Relaxed structures from a DFT study of these cases:
- a 2-atom Cu cluster on Si(100)-(2×1), with one OH and one H on each dimer, and every OH on the same side of the row
- a single Cu adatom on Si(100)-(2×1), with one OH and one H on each dimer, and every OH on the same side of the row
- a 3-atom Cu cluster on Si(100)-(2×1), with one OH and one H on each dimer, and every OH on the same side of the row
- a 4-atom Cu cluster on Si(100)-(2×1), with one OH and one H on each dimer, and every OH on the same side of the row
- a 5-atom Cu cluster on Si(100)-(2×1), with one OH and one H on each dimer, and every OH on the same side of the row
- a 6-atom Cu cluster on Si(100)-(2×1), with one OH and one H on each dimer, and every OH on the same side of the row

They can include metastable forms and reference structures, such as a clean host or a free molecule. Learned potentials proposed many of the starting structures, and made any amorphous part.

A slab (Cu5H24O4Si56, net moment 1 μB), relaxed in r2SCAN+rVV10 with the first 32 atoms held:
89
Lattice="10.8715 0 0 0 10.8715 0 0 0 29.5" pbc="T T F"
H 0.806 0.806 2.006
H 6.239 0.804 2
H 1.912 1.912 2.006
H 7.35 1.914 2
H 3.524 3.524 2.006
H 8.957 3.522 2
H 4.63 4.63 2.006
H 10.068 4.632 2
H 0.804 6.239 2
H 6.242 6.242 2.006
H 7.348 7.348 2.006
H 1.914 7.35 2
H 3.522 8.957 2
H 8.959 8.959 2.006
H 4.632 10.068 2
H 10.066 10.066 2.006
Si 0 0 2.928
Si 5.436 0 2.928
Si 2.718 2.718 2.928
Si 8.154 2.718 2.928
Si 0 5.436 2.928
Si 5.436 5.436 2.928
Si 2.718 8.154 2.928
Si 8.154 8.154 2.928
Si 4.077 1.359 4.287
Si 9.513 1.359 4.287
Si 1.359 4.077 4.287
Si 6.795 4.077 4.287
Si 4.077 6.795 4.287
Si 9.513 6.795 4.287
Si 1.359 9.513 4.287
Si 6.795 9.513 4.287
Si 8.134 0.022 5.64
Si 5.444 2.701 5.644
Si 10.86 2.739 5.648
Si 2.714 5.448 5.646
Si 8.172 5.43 5.65
Si 0.019 8.135 5.64
Si 5.409 8.166 5.636
Si 2.734 10.848 5.64
Si 1.362 1.351 6.935
Si 6.758 6.781 6.939
Si 9.505 9.51 6.923
Si 4.072 4.063 6.958
Si 1.397 6.819 7.048
Si 6.801 1.374 7.058
Si 9.546 4.114 7.066
Si 4.053 9.481 7.054
Si 8.095 8.184 8.229
Si 0.017 10.84 8.247
Si 2.711 2.695 8.289
Si 5.448 5.393 8.3
Si 8.179 2.745 8.419
Si 5.417 10.843 8.405
Si 0.075 5.481 8.467
Si 2.742 8.116 8.534
Si 9.562 1.302 9.641
Si 4.003 1.366 9.745
Si 6.809 4.119 9.74
Si 9.465 6.928 9.654
Si 1.412 3.948 9.833
Si 6.789 9.421 9.767
Si 1.268 9.57 9.841
Si 4.169 6.593 9.893
Cu 4.489 9.912 10.447
Cu 1.634 6.121 10.581
Si 10.154 8.836 10.902
Si 8.488 10.54 10.921
Si 2.179 0.514 11.017
Si 0.396 2.182 10.98
Si 5.108 3.032 10.952
Si 7.776 5.902 10.953
Cu 2.901 8.242 10.994
Si 3.404 4.67 11.146
Si 5.953 7.612 11.088
Cu 10.247 5.785 11.551
Cu 0.857 7.675 12.116
H 8.582 5.427 12.222
H 5.497 2.615 12.329
O 8.037 0.202 12.419
H 2.473 0.279 12.46
O 10.625 2.499 12.49
H 10.411 8.607 12.479
O 5.856 7.827 12.722
H 8.605 0.886 12.794
O 3.199 4.817 12.784
H 2.622 5.554 13.029
H 5.148 8.426 12.992
H 0.339 2.929 13.122

A slab (Cu5H24O4Si56, net moment 1 μB), relaxed in r2SCAN+rVV10 with the first 32 atoms held:
89
Lattice="10.8715 0 0 0 10.8715 0 0 0 29.5" pbc="T T F"
H 0.806 0.806 2.006
H 6.239 0.804 2
H 1.912 1.912 2.006
H 7.35 1.914 2
H 3.524 3.524 2.006
H 8.957 3.522 2
H 4.63 4.63 2.006
H 10.068 4.632 2
H 0.804 6.239 2
H 6.242 6.242 2.006
H 7.348 7.348 2.006
H 1.914 7.35 2
H 3.522 8.957 2
H 8.959 8.959 2.006
H 4.632 10.068 2
H 10.066 10.066 2.006
Si 0 0 2.928
Si 5.436 0 2.928
Si 2.718 2.718 2.928
Si 8.154 2.718 2.928
Si 0 5.436 2.928
Si 5.436 5.436 2.928
Si 2.718 8.154 2.928
Si 8.154 8.154 2.928
Si 4.077 1.359 4.287
Si 9.513 1.359 4.287
Si 1.359 4.077 4.287
Si 6.795 4.077 4.287
Si 4.077 6.795 4.287
Si 9.513 6.795 4.287
Si 1.359 9.513 4.287
Si 6.795 9.513 4.287
Si 10.853 2.739 5.639
Si 8.171 5.417 5.639
Si 2.7 5.457 5.633
Si 0.017 8.144 5.638
Si 5.415 8.168 5.645
Si 2.729 10.845 5.646
Si 8.137 0.019 5.653
Si 5.465 2.703 5.651
Si 1.35 1.36 6.926
Si 4.088 4.096 6.926
Si 6.794 6.788 6.926
Si 9.525 9.521 6.946
Si 1.361 6.801 7.032
Si 6.809 1.367 7.084
Si 9.512 4.075 7.061
Si 4.061 9.495 7.073
Si 2.761 2.688 8.22
Si 8.172 8.131 8.245
Si 10.859 0.033 8.284
Si 5.429 5.455 8.272
Si 0.021 5.441 8.416
Si 5.434 10.851 8.436
Si 8.182 2.733 8.488
Si 2.697 8.117 8.478
Si 4.036 1.385 9.707
Si 1.484 3.947 9.735
Si 6.72 4.124 9.712
Si 6.852 9.436 9.668
Si 9.572 1.319 9.81
Si 4.129 6.688 9.85
Si 9.439 6.866 9.83
Si 1.266 9.597 9.772
Cu 0.547 5.849 10.636
Cu 2.191 7.638 10.805
Si 7.517 5.97 10.92
Si 2.266 0.469 10.958
Si 0.585 2.18 10.971
Si 5.008 3.11 10.956
Si 3.303 4.8 11.024
Si 5.898 7.733 10.985
Si 10.32 8.752 11
Si 8.547 10.403 10.962
Cu 9.483 5.8 12.16
H 5.449 2.684 12.318
H 2.633 0.12 12.368
H 7.868 5.565 12.428
Cu 0.548 7.202 12.516
O 5.524 8.244 12.515
O 7.867 10.717 12.459
O 0.381 2.712 12.597
H 10.48 8.571 12.595
O 2.982 4.967 12.676
Cu 0.629 4.801 12.793
H 6.073 8.964 12.845
H 2.807 5.902 12.892
H 8.348 0.433 13.048
H 0.806 2.139 13.244

A slab (Cu5H24O4Si56, net moment 1 μB), relaxed in r2SCAN+rVV10 with the first 32 atoms held:
89
Lattice="10.8715 0 0 0 10.8715 0 0 0 29.5" pbc="T T F"
H 0.806 0.806 2.006
H 6.239 0.804 2
H 1.912 1.912 2.006
H 7.35 1.914 2
H 3.524 3.524 2.006
H 8.957 3.522 2
H 4.63 4.63 2.006
H 10.068 4.632 2
H 0.804 6.239 2
H 6.242 6.242 2.006
H 7.348 7.348 2.006
H 1.914 7.35 2
H 3.522 8.957 2
H 8.959 8.959 2.006
H 4.632 10.068 2
H 10.066 10.066 2.006
Si 0 0 2.928
Si 5.436 0 2.928
Si 2.718 2.718 2.928
Si 8.154 2.718 2.928
Si 0 5.436 2.928
Si 5.436 5.436 2.928
Si 2.718 8.154 2.928
Si 8.154 8.154 2.928
Si 4.077 1.359 4.287
Si 9.513 1.359 4.287
Si 1.359 4.077 4.287
Si 6.795 4.077 4.287
Si 4.077 6.795 4.287
Si 9.513 6.795 4.287
Si 1.359 9.513 4.287
Si 6.795 9.513 4.287
Si 10.853 2.743 5.637
Si 8.171 5.422 5.639
Si 2.704 5.452 5.637
Si 0.019 8.135 5.636
Si 5.415 8.169 5.644
Si 2.732 10.849 5.644
Si 8.134 0.017 5.653
Si 5.458 2.701 5.653
Si 1.359 1.37 6.921
Si 4.085 4.091 6.941
Si 6.794 6.793 6.93
Si 9.52 9.508 6.936
Si 1.366 6.795 7.037
Si 6.798 1.361 7.084
Si 9.52 4.087 7.057
Si 4.064 9.498 7.069
Si 10.87 0.018 8.243
Si 2.747 2.697 8.248
Si 5.446 5.444 8.277
Si 8.165 8.137 8.257
Si 0.037 5.438 8.436
Si 8.18 2.738 8.456
Si 2.708 8.119 8.47
Si 5.42 10.849 8.451
Si 9.578 1.316 9.724
Si 4.018 1.382 9.727
Si 6.75 4.122 9.721
Si 6.838 9.435 9.696
Si 1.465 3.927 9.799
Si 9.463 6.876 9.827
Si 1.277 9.615 9.76
Si 4.156 6.679 9.852
Cu 0.584 5.873 10.657
Cu 2.229 7.653 10.771
Si 7.594 5.95 10.942
Si 10.283 8.813 10.949
Si 8.537 10.461 10.931
Si 2.238 0.483 10.991
Si 0.508 2.151 11.01
Si 5.035 3.099 10.955
Si 3.331 4.788 11.017
Si 5.933 7.692 11.007
Cu 9.612 5.711 12.234
H 5.463 2.687 12.325
H 2.627 0.084 12.376
H 7.966 5.535 12.436
Cu 0.538 7.402 12.442
O 7.941 10.83 12.445
O 5.511 8.14 12.546
O 0.115 2.495 12.596
H 10.41 8.676 12.573
H 10.453 3.308 12.714
O 3.014 4.98 12.697
Cu 0.933 5.117 12.887
H 6.031 8.853 12.931
H 8.529 0.457 13.021
H 3.256 5.867 13.007

A slab (Cu5H24O4Si56, net moment 1 μB), relaxed in r2SCAN+rVV10 with the first 32 atoms held:
89
Lattice="10.8715 0 0 0 10.8715 0 0 0 29.5" pbc="T T F"
H 0.806 0.806 2.006
H 6.239 0.804 2
H 1.912 1.912 2.006
H 7.35 1.914 2
H 3.524 3.524 2.006
H 8.957 3.522 2
H 4.63 4.63 2.006
H 10.068 4.632 2
H 0.804 6.239 2
H 6.242 6.242 2.006
H 7.348 7.348 2.006
H 1.914 7.35 2
H 3.522 8.957 2
H 8.959 8.959 2.006
H 4.632 10.068 2
H 10.066 10.066 2.006
Si 0 0 2.928
Si 5.436 0 2.928
Si 2.718 2.718 2.928
Si 8.154 2.718 2.928
Si 0 5.436 2.928
Si 5.436 5.436 2.928
Si 2.718 8.154 2.928
Si 8.154 8.154 2.928
Si 4.077 1.359 4.287
Si 9.513 1.359 4.287
Si 1.359 4.077 4.287
Si 6.795 4.077 4.287
Si 4.077 6.795 4.287
Si 9.513 6.795 4.287
Si 1.359 9.513 4.287
Si 6.795 9.513 4.287
Si 8.146 0.016 5.643
Si 5.455 2.708 5.638
Si 2.698 5.448 5.638
Si 8.171 5.427 5.642
Si 0.014 8.128 5.638
Si 2.733 10.858 5.631
Si 10.852 2.742 5.656
Si 5.422 8.164 5.654
Si 1.369 1.357 6.935
Si 4.071 4.073 6.935
Si 9.511 9.496 6.94
Si 6.823 1.388 7.047
Si 6.796 6.784 6.959
Si 9.532 4.123 7.073
Si 1.333 6.763 7.052
Si 4.075 9.53 7.054
Si 0.051 10.821 8.245
Si 2.732 2.706 8.268
Si 5.443 5.397 8.275
Si 8.169 8.138 8.289
Si 5.447 0.04 8.407
Si 2.693 8.13 8.398
Si 8.187 2.759 8.46
Si 10.868 5.451 8.563
Si 9.679 1.289 9.708
Si 4.073 1.429 9.713
Si 4.12 6.714 9.719
Si 6.838 9.51 9.667
Si 6.782 4.16 9.841
Si 1.254 9.507 9.803
Si 1.537 3.956 9.87
Si 9.411 6.923 9.926
Cu 10.097 3.52 10.33
Cu 1.851 7.237 10.45
Si 2.41 0.319 10.939
Si 5.767 7.857 10.933
Si 8.53 10.542 10.919
Si 5.001 3.165 11.025
Cu 0.229 5.637 11.025
Si 7.424 6.158 10.96
Si 0.769 1.999 11.131
Si 3.314 4.926 11.072
Si 10.239 8.799 11.104
Cu 8.032 2.625 11.236
Cu 8.993 4.799 11.928
O 7.888 0.659 12.164
H 2.826 10.802 12.318
H 5.406 2.689 12.39
O 5.303 8.445 12.415
H 7.747 5.808 12.484
H 10.587 8.534 12.528
H 7.138 0.321 12.669
O 3.175 5.268 12.693
O 0.545 2.176 12.756
H 2.357 5.753 12.884
H 4.743 7.862 12.939
H 10.839 2.919 12.987

A slab (Cu5H24O4Si56, net moment 1 μB), relaxed in r2SCAN+rVV10 with the first 32 atoms held:
89
Lattice="10.8715 0 0 0 10.8715 0 0 0 29.5" pbc="T T F"
H 0.806 0.806 2.006
H 6.239 0.804 2
H 1.912 1.912 2.006
H 7.35 1.914 2
H 3.524 3.524 2.006
H 8.957 3.522 2
H 4.63 4.63 2.006
H 10.068 4.632 2
H 0.804 6.239 2
H 6.242 6.242 2.006
H 7.348 7.348 2.006
H 1.914 7.35 2
H 3.522 8.957 2
H 8.959 8.959 2.006
H 4.632 10.068 2
H 10.066 10.066 2.006
Si 0 0 2.928
Si 5.436 0 2.928
Si 2.718 2.718 2.928
Si 8.154 2.718 2.928
Si 0 5.436 2.928
Si 5.436 5.436 2.928
Si 2.718 8.154 2.928
Si 8.154 8.154 2.928
Si 4.077 1.359 4.287
Si 9.513 1.359 4.287
Si 1.359 4.077 4.287
Si 6.795 4.077 4.287
Si 4.077 6.795 4.287
Si 9.513 6.795 4.287
Si 1.359 9.513 4.287
Si 6.795 9.513 4.287
Si 5.459 2.701 5.643
Si 10.847 2.731 5.632
Si 8.169 5.413 5.64
Si 2.702 5.452 5.648
Si 0.007 8.143 5.642
Si 5.429 8.169 5.642
Si 2.741 10.859 5.637
Si 8.137 0.022 5.656
Si 1.341 1.346 6.921
Si 4.085 4.073 6.939
Si 6.794 6.782 6.944
Si 4.109 9.538 7.049
Si 9.504 9.507 6.957
Si 6.824 1.397 7.079
Si 9.488 4.042 7.051
Si 1.364 6.815 7.058
Si 2.689 2.716 8.229
Si 5.462 5.407 8.278
Si 8.156 8.127 8.283
Si 0.026 10.844 8.273
Si 10.848 5.415 8.394
Si 2.747 8.182 8.415
Si 5.474 0.034 8.461
Si 8.175 2.712 8.563
Si 4.012 1.48 9.747
Si 1.408 4.008 9.727
Si 4.155 6.783 9.662
Si 1.375 9.572 9.718
Si 9.416 6.802 9.781
Si 6.928 9.447 9.824
Si 9.729 1.231 9.878
Si 6.713 4.171 9.898
Cu 7.464 0.818 10.369
Cu 10.031 4.55 10.461
Si 4.721 3.41 10.929
Si 3.084 5.132 10.92
Si 10.585 8.46 10.943
Cu 5.326 0.016 11.044
Si 2.314 0.445 11.014
Cu 8.439 2.936 11.035
Si 5.832 7.74 11.005
Si 0.626 2.211 11.076
Si 7.562 6.03 11.076
Si 8.951 10.135 11.165
Cu 6.334 2.122 11.934
H 0.131 8.046 12.313
O 2.667 5.728 12.415
O 5.231 8.361 12.433
H 2.796 10.852 12.356
H 5.014 3.047 12.456
H 7.901 5.769 12.504
O 0.491 2.55 12.697
H 4.525 7.855 12.85
O 8.739 10.312 12.79
H 10.55 3.043 12.891
H 8.118 0.144 13.03
H 2.126 5.151 12.965

A slab (Cu5H24O4Si56), relaxed in r2SCAN+rVV10 with the first 32 atoms held:
89
Lattice="10.8715 0 0 0 10.8715 0 0 0 29.5" pbc="T T F"
H 0.806 0.806 2.006
H 6.239 0.804 2
H 1.912 1.912 2.006
H 7.35 1.914 2
H 3.524 3.524 2.006
H 8.957 3.522 2
H 4.63 4.63 2.006
H 10.068 4.632 2
H 0.804 6.239 2
H 6.242 6.242 2.006
H 7.348 7.348 2.006
H 1.914 7.35 2
H 3.522 8.957 2
H 8.959 8.959 2.006
H 4.632 10.068 2
H 10.066 10.066 2.006
Si 0 0 2.928
Si 5.436 0 2.928
Si 2.718 2.718 2.928
Si 8.154 2.718 2.928
Si 0 5.436 2.928
Si 5.436 5.436 2.928
Si 2.718 8.154 2.928
Si 8.154 8.154 2.928
Si 4.077 1.359 4.287
Si 9.513 1.359 4.287
Si 1.359 4.077 4.287
Si 6.795 4.077 4.287
Si 4.077 6.795 4.287
Si 9.513 6.795 4.287
Si 1.359 9.513 4.287
Si 6.795 9.513 4.287
Si 8.132 0.02 5.639
Si 5.451 2.702 5.643
Si 8.174 5.411 5.643
Si 2.704 5.454 5.647
Si 0.023 8.141 5.641
Si 5.421 8.17 5.628
Si 2.727 10.859 5.631
Si 10.854 2.737 5.651
Si 1.359 1.352 6.945
Si 4.084 4.078 6.945
Si 6.792 6.796 6.92
Si 9.51 9.518 6.925
Si 4.069 9.508 7.024
Si 6.806 1.376 7.07
Si 9.508 4.07 7.08
Si 1.368 6.805 7.069
Si 10.848 0.013 8.247
Si 5.433 5.452 8.241
Si 8.19 8.116 8.215
Si 2.727 2.71 8.255
Si 0.013 5.441 8.436
Si 2.747 8.177 8.444
Si 5.435 10.849 8.393
Si 8.147 2.707 8.484
Si 1.417 4.021 9.684
Si 6.76 4.187 9.705
Si 9.493 6.856 9.712
Si 6.968 9.392 9.741
Si 9.572 1.3 9.756
Si 3.998 1.465 9.823
Si 4.208 6.748 9.786
Si 1.268 9.625 9.753
Cu 5.04 10.332 10.574
Cu 3.227 8.672 10.747
Si 4.898 3.42 10.879
Si 3.13 5.012 10.915
Si 8.742 10.318 10.931
Si 2.09 0.59 10.969
Si 0.422 2.329 10.953
Si 7.777 5.885 10.952
Si 6.086 7.565 10.992
Si 10.414 8.619 10.952
Cu 5.025 1.44 12.065
H 8.186 5.433 12.315
H 10.807 8.237 12.342
H 5.306 3.036 12.39
O 2.534 5.369 12.43
Cu 3.684 10.329 12.424
O 10.746 2.803 12.453
O 8.185 10.62 12.529
H 2.31 0.391 12.55
O 5.841 7.869 12.631
H 4.941 8.249 12.739
Cu 6.144 10.352 12.68
H 0.386 3.504 12.871
H 2.937 6.127 12.867
H 8.564 0.526 12.958

A slab (Cu5H24O4Si56), relaxed in r2SCAN+rVV10 with the first 32 atoms held:
89
Lattice="10.8715 0 0 0 10.8715 0 0 0 29.5" pbc="T T F"
H 0.806 0.806 2.006
H 6.239 0.804 2
H 1.912 1.912 2.006
H 7.35 1.914 2
H 3.524 3.524 2.006
H 8.957 3.522 2
H 4.63 4.63 2.006
H 10.068 4.632 2
H 0.804 6.239 2
H 6.242 6.242 2.006
H 7.348 7.348 2.006
H 1.914 7.35 2
H 3.522 8.957 2
H 8.959 8.959 2.006
H 4.632 10.068 2
H 10.066 10.066 2.006
Si 0 0 2.928
Si 5.436 0 2.928
Si 2.718 2.718 2.928
Si 8.154 2.718 2.928
Si 0 5.436 2.928
Si 5.436 5.436 2.928
Si 2.718 8.154 2.928
Si 8.154 8.154 2.928
Si 4.077 1.359 4.287
Si 9.513 1.359 4.287
Si 1.359 4.077 4.287
Si 6.795 4.077 4.287
Si 4.077 6.795 4.287
Si 9.513 6.795 4.287
Si 1.359 9.513 4.287
Si 6.795 9.513 4.287
Si 8.148 0.002 5.63
Si 5.448 2.701 5.627
Si 10.862 2.731 5.641
Si 8.17 5.422 5.642
Si 2.686 5.465 5.638
Si 0.018 8.133 5.645
Si 5.416 8.181 5.643
Si 2.737 10.857 5.65
Si 1.354 1.355 6.95
Si 4.058 4.074 6.909
Si 6.8 6.809 6.93
Si 9.509 9.498 6.947
Si 6.794 1.339 7.017
Si 9.544 4.098 7.06
Si 1.356 6.804 7.08
Si 4.089 9.53 7.083
Si 2.701 2.741 8.247
Si 5.395 5.461 8.193
Si 8.149 8.141 8.269
Si 0.017 10.845 8.251
Si 8.163 2.69 8.358
Si 5.476 0.025 8.467
Si 0.009 5.436 8.478
Si 2.728 8.159 8.456
Si 6.669 4.163 9.644
Si 4.086 1.521 9.679
Si 1.442 4.033 9.74
Si 4.128 6.721 9.7
Si 9.467 6.855 9.741
Si 6.88 9.467 9.749
Si 1.319 9.56 9.745
Si 9.63 1.241 9.784
Cu 7.612 2.112 10.53
Si 7.581 6.024 10.834
Si 2.245 0.541 10.858
Si 0.548 2.224 10.909
Si 5.872 7.699 10.903
Si 3.207 4.965 10.958
Si 10.433 8.604 10.952
Si 8.71 10.267 11.018
Si 4.935 3.28 11.143
Cu 4.264 1.033 11.993
Cu 7.124 4.029 11.989
H 2.78 0.221 12.328
H 7.838 5.503 12.346
H 10.802 8.228 12.349
O 2.622 5.431 12.448
O 5.309 8.04 12.433
O 10.809 2.595 12.476
Cu 6.334 1.926 12.585
Cu 8.778 2.354 12.556
O 8.459 10.406 12.658
H 5.59 0.49 12.849
H 7.68 0.08 12.887
H 3.171 6.061 12.927
H 5.744 8.765 12.894
H 0.405 3.29 12.957

A slab (Cu5H24O4Si56, net moment 0.6 μB), relaxed in PBEsol with the first 32 atoms held:
89
Lattice="10.8715 0 0 0 10.8715 0 0 0 29.5" pbc="T T F"
H 0.806 0.806 2.006
H 6.239 0.804 2
H 1.912 1.912 2.006
H 7.35 1.914 2
H 3.524 3.524 2.006
H 8.957 3.522 2
H 4.63 4.63 2.006
H 10.068 4.632 2
H 0.804 6.239 2
H 6.242 6.242 2.006
H 7.348 7.348 2.006
H 1.914 7.35 2
H 3.522 8.957 2
H 8.959 8.959 2.006
H 4.632 10.068 2
H 10.066 10.066 2.006
Si 0 0 2.928
Si 5.436 0 2.928
Si 2.718 2.718 2.928
Si 8.154 2.718 2.928
Si 0 5.436 2.928
Si 5.436 5.436 2.928
Si 2.718 8.154 2.928
Si 8.154 8.154 2.928
Si 4.077 1.359 4.287
Si 9.513 1.359 4.287
Si 1.359 4.077 4.287
Si 6.795 4.077 4.287
Si 4.077 6.795 4.287
Si 9.513 6.795 4.287
Si 1.359 9.513 4.287
Si 6.795 9.513 4.287
Si 8.146 0.015 5.639
Si 5.455 2.708 5.632
Si 2.697 5.449 5.631
Si 8.167 5.429 5.639
Si 0.013 8.125 5.63
Si 2.736 10.858 5.623
Si 10.849 2.743 5.652
Si 5.423 8.165 5.653
Si 1.37 1.355 6.922
Si 4.069 4.073 6.925
Si 9.502 9.483 6.931
Si 6.821 1.387 7.037
Si 1.329 6.759 7.04
Si 6.795 6.784 6.961
Si 4.081 9.539 7.046
Si 9.53 4.125 7.065
Si 0.064 10.794 8.217
Si 2.733 2.703 8.254
Si 5.434 5.399 8.271
Si 8.172 8.13 8.3
Si 5.446 0.049 8.406
Si 8.177 2.76 8.447
Si 2.693 8.137 8.37
Si 10.87 5.45 8.556
Si 9.688 1.268 9.659
Si 4.07 1.442 9.71
Si 4.106 6.727 9.7
Si 6.84 9.518 9.667
Si 1.533 3.953 9.848
Si 6.777 4.172 9.831
Si 1.261 9.496 9.79
Si 9.425 6.908 9.928
Cu 10.066 3.53 10.202
Cu 1.789 7.186 10.354
Si 2.398 0.33 10.919
Si 7.399 6.189 10.925
Si 5.741 7.877 10.924
Si 8.549 10.539 10.905
Si 4.991 3.187 11.015
Si 0.73 1.99 11.075
Cu 8.007 2.588 11.119
Si 3.299 4.943 11.051
Cu 0.206 5.597 11.05
Si 10.251 8.791 11.091
Cu 8.93 4.771 11.825
O 7.926 0.709 12.136
H 2.8 10.818 12.317
H 5.385 2.716 12.396
O 5.275 8.444 12.42
H 7.749 5.788 12.456
H 10.615 8.519 12.523
H 7.157 0.396 12.646
O 0.408 2.157 12.692
O 3.128 5.306 12.672
H 10.576 2.828 12.839
H 2.26 5.74 12.822
H 4.69 7.846 12.917

A slab (Cu5H24O4Si56, net moment 0.9 μB), relaxed in rev-vdW-DF2 with the first 32 atoms held:
89
Lattice="10.8715 0 0 0 10.8715 0 0 0 29.5" pbc="T T F"
H 0.806 0.806 2.006
H 6.239 0.804 2
H 1.912 1.912 2.006
H 7.35 1.914 2
H 3.524 3.524 2.006
H 8.957 3.522 2
H 4.63 4.63 2.006
H 10.068 4.632 2
H 0.804 6.239 2
H 6.242 6.242 2.006
H 7.348 7.348 2.006
H 1.914 7.35 2
H 3.522 8.957 2
H 8.959 8.959 2.006
H 4.632 10.068 2
H 10.066 10.066 2.006
Si 0 0 2.928
Si 5.436 0 2.928
Si 2.718 2.718 2.928
Si 8.154 2.718 2.928
Si 0 5.436 2.928
Si 5.436 5.436 2.928
Si 2.718 8.154 2.928
Si 8.154 8.154 2.928
Si 4.077 1.359 4.287
Si 9.513 1.359 4.287
Si 1.359 4.077 4.287
Si 6.795 4.077 4.287
Si 4.077 6.795 4.287
Si 9.513 6.795 4.287
Si 1.359 9.513 4.287
Si 6.795 9.513 4.287
Si 8.17 5.426 5.65
Si 0.015 8.127 5.648
Si 2.731 10.858 5.641
Si 8.145 0.018 5.652
Si 5.449 2.712 5.65
Si 10.854 2.74 5.661
Si 2.697 5.448 5.651
Si 5.423 8.161 5.664
Si 1.366 1.357 6.955
Si 4.063 4.071 6.965
Si 6.792 6.774 6.979
Si 9.51 9.497 6.953
Si 6.82 1.391 7.063
Si 9.537 4.122 7.08
Si 1.33 6.76 7.075
Si 4.071 9.524 7.067
Si 2.712 2.709 8.31
Si 5.446 5.386 8.316
Si 8.17 8.133 8.303
Si 0.041 10.823 8.273
Si 5.441 0.037 8.422
Si 2.693 8.121 8.429
Si 8.199 2.76 8.476
Si 0 5.433 8.593
Si 4.068 1.42 9.742
Si 6.828 9.499 9.684
Si 9.652 1.278 9.751
Si 4.109 6.701 9.765
Si 1.257 9.504 9.825
Si 1.49 3.951 9.927
Si 6.801 4.138 9.881
Si 9.428 6.912 9.934
Cu 9.998 3.516 10.472
Cu 1.808 7.209 10.518
Si 2.416 0.304 10.982
Si 7.452 6.142 10.992
Si 5.776 7.84 10.961
Si 8.52 10.509 10.957
Si 5.01 3.141 11.067
Si 3.312 4.894 11.115
Si 10.244 8.787 11.135
Si 0.74 1.964 11.172
Cu 0.191 5.616 11.215
Cu 7.942 2.611 11.464
Cu 8.958 4.763 12.164
O 7.881 0.574 12.263
H 5.398 2.661 12.447
H 2.834 10.776 12.367
O 5.355 8.457 12.464
H 7.718 5.859 12.553
H 10.588 8.521 12.57
H 7.136 0.19 12.762
O 0.496 2.087 12.815
O 3.178 5.224 12.755
H 2.349 5.705 12.959
H 4.818 7.87 13.025
H 10.708 2.77 13.058

A slab (Cu5H24O4Si56), relaxed in PBEsol with the first 32 atoms held:
89
Lattice="10.8715 0 0 0 10.8715 0 0 0 29.5" pbc="T T F"
H 0.806 0.806 2.006
H 6.239 0.804 2
H 1.912 1.912 2.006
H 7.35 1.914 2
H 3.524 3.524 2.006
H 8.957 3.522 2
H 4.63 4.63 2.006
H 10.068 4.632 2
H 0.804 6.239 2
H 6.242 6.242 2.006
H 7.348 7.348 2.006
H 1.914 7.35 2
H 3.522 8.957 2
H 8.959 8.959 2.006
H 4.632 10.068 2
H 10.066 10.066 2.006
Si 0 0 2.928
Si 5.436 0 2.928
Si 2.718 2.718 2.928
Si 8.154 2.718 2.928
Si 0 5.436 2.928
Si 5.436 5.436 2.928
Si 2.718 8.154 2.928
Si 8.154 8.154 2.928
Si 4.077 1.359 4.287
Si 9.513 1.359 4.287
Si 1.359 4.077 4.287
Si 6.795 4.077 4.287
Si 4.077 6.795 4.287
Si 9.513 6.795 4.287
Si 1.359 9.513 4.287
Si 6.795 9.513 4.287
Si 8.132 0.021 5.636
Si 5.452 2.701 5.638
Si 10.855 2.737 5.647
Si 8.176 5.409 5.639
Si 2.703 5.454 5.644
Si 0.021 8.142 5.638
Si 5.42 8.17 5.62
Si 2.725 10.861 5.628
Si 1.358 1.355 6.943
Si 4.083 4.074 6.937
Si 6.793 6.797 6.91
Si 9.509 9.52 6.922
Si 4.069 9.508 7.01
Si 6.817 1.384 7.063
Si 9.513 4.071 7.074
Si 1.365 6.804 7.062
Si 10.848 0.014 8.243
Si 5.438 5.445 8.222
Si 8.19 8.113 8.205
Si 2.724 2.714 8.25
Si 0.012 5.442 8.431
Si 2.747 8.173 8.425
Si 5.446 10.846 8.364
Si 8.16 2.711 8.479
Si 1.418 4.025 9.684
Si 6.777 4.198 9.688
Si 4.209 6.748 9.748
Si 9.488 6.857 9.701
Si 6.976 9.404 9.724
Si 1.273 9.617 9.734
Si 9.583 1.305 9.755
Si 4.018 1.456 9.784
Cu 5.031 10.306 10.536
Cu 3.227 8.668 10.729
Si 4.906 3.421 10.829
Si 2.118 0.577 10.939
Si 0.45 2.313 10.946
Si 3.148 5.014 10.893
Si 7.759 5.91 10.938
Si 10.416 8.617 10.931
Si 8.753 10.316 10.914
Si 6.061 7.582 10.968
Cu 5.025 1.444 12.013
H 8.169 5.451 12.311
H 10.81 8.233 12.332
H 5.305 3.028 12.362
O 2.582 5.361 12.431
Cu 3.696 10.34 12.4
H 2.337 0.394 12.548
O 10.79 2.767 12.466
O 8.191 10.604 12.528
O 5.782 7.851 12.615
Cu 6.171 10.359 12.611
H 4.905 8.329 12.673
H 0.456 3.465 12.882
H 3.093 6.048 12.895
H 8.562 0.528 12.952
